Relaxed structures: β-AlIn0.5Ga0.5O3/β-Al0.75Ga1.25O3 on β-Al0.5Ga1.5O3(001)

Each layer is strained to the substrate's lattice, and an alloy is one ordered cell. In a superlattice, the layers' middles were held while the interfaces relaxed.

A superlattice of the two layers (Al18Ga17In5O60), relaxed in r2SCAN:
100
Lattice="12.142 0 0 0 3.007 0 5.41 0 28.3019" pbc="T T T"
O 1.739 0 0.556
O 7.914 1.504 0.695
Ga 10.794 0 1.127
Ga 4.705 1.504 1.196
O 5.746 0 1.409
O 11.784 1.504 1.479
Al 1.491 1.504 1.688
Al 7.574 0 1.791
O 9.398 0 2.396
O 3.302 1.504 2.412
O 1.348 0 3.1
O 7.364 1.504 3.107
Al 3.136 0 3.774
Ga 9.263 1.504 3.805
O 4.99 0 4.069
O 11.15 1.504 4.15
Ga 12.16 0 4.43
Ga 6.014 1.504 4.396
O 2.839 1.504 4.893
O 8.884 0 4.958
O 12.562 0 6.215
O 6.436 1.504 6.178
Ga 9.383 0 6.718
Ga 3.271 1.504 6.677
O 4.286 0 6.974
O 10.403 1.504 7.006
Al 6.128 0 7.282
Al 12.246 1.504 7.32
O 7.964 0 7.931
O 1.914 1.504 7.974
O 5.942 1.504 8.635
O 12.089 0 8.672
Al 13.898 0 9.332
Ga 7.823 1.504 9.345
O 3.583 0 9.644
O 9.736 1.504 9.67
Ga 10.737 0 9.973
Ga 4.621 1.504 9.969
O 13.606 1.504 10.447
O 7.438 0 10.499
O 11.086 0 11.757
O 5.067 1.504 11.77
Ga 14.108 1.504 12.2
Ga 7.933 0 12.266
O 8.934 1.504 12.502
O 2.949 0 12.626
Al 10.739 1.504 12.845
Al 4.83 0 12.918
O 12.644 1.504 13.361
O 6.636 0 13.601
O 10.494 0 14.201
O 4.728 1.504 14.273
In 12.568 0 14.891
Al 6.54 1.504 15.014
O 8.381 1.504 15.271
O 14.602 0 15.417
Al 9.286 0 15.569
Ga 3.482 1.504 15.631
O 6.259 0 16.156
O 11.982 1.504 16.189
O 9.612 0 17.324
O 4.035 1.504 17.355
Al 6.623 0 17.94
Ga 12.578 1.504 17.871
O 13.555 0 18.213
O 7.519 1.504 18.188
Al 9.326 1.504 18.462
In 15.631 0 18.698
O 11.187 1.504 19.058
O 5.533 0 19.401
O 9.129 0 19.885
O 15.618 1.504 20.228
In 11.174 0 20.588
Al 5.336 1.504 20.824
O 13.249 0 21.073
O 7.143 1.504 21.097
Al 8.021 0 21.338
Ga 14.235 1.504 21.431
O 10.697 1.504 21.935
O 5.029 0 21.955
O 8.353 0 23.104
O 14.827 1.504 23.123
Ga 11.288 1.504 23.627
Al 5.36 0 23.721
O 12.277 0 23.943
O 6.243 1.504 23.977
Al 8.065 1.504 24.243
In 14.319 0 24.468
O 9.916 1.504 24.853
O 16.391 0 25.156
O 7.866 0 25.677
O 14.331 1.504 25.994
In 9.913 0 26.416
Al 16.197 1.504 26.519
O 12.013 0 26.777
O 5.854 1.504 26.886
Al 6.751 0 27.107
Ga 12.958 1.504 27.234
O 15.845 0 27.635
O 9.503 1.504 27.787
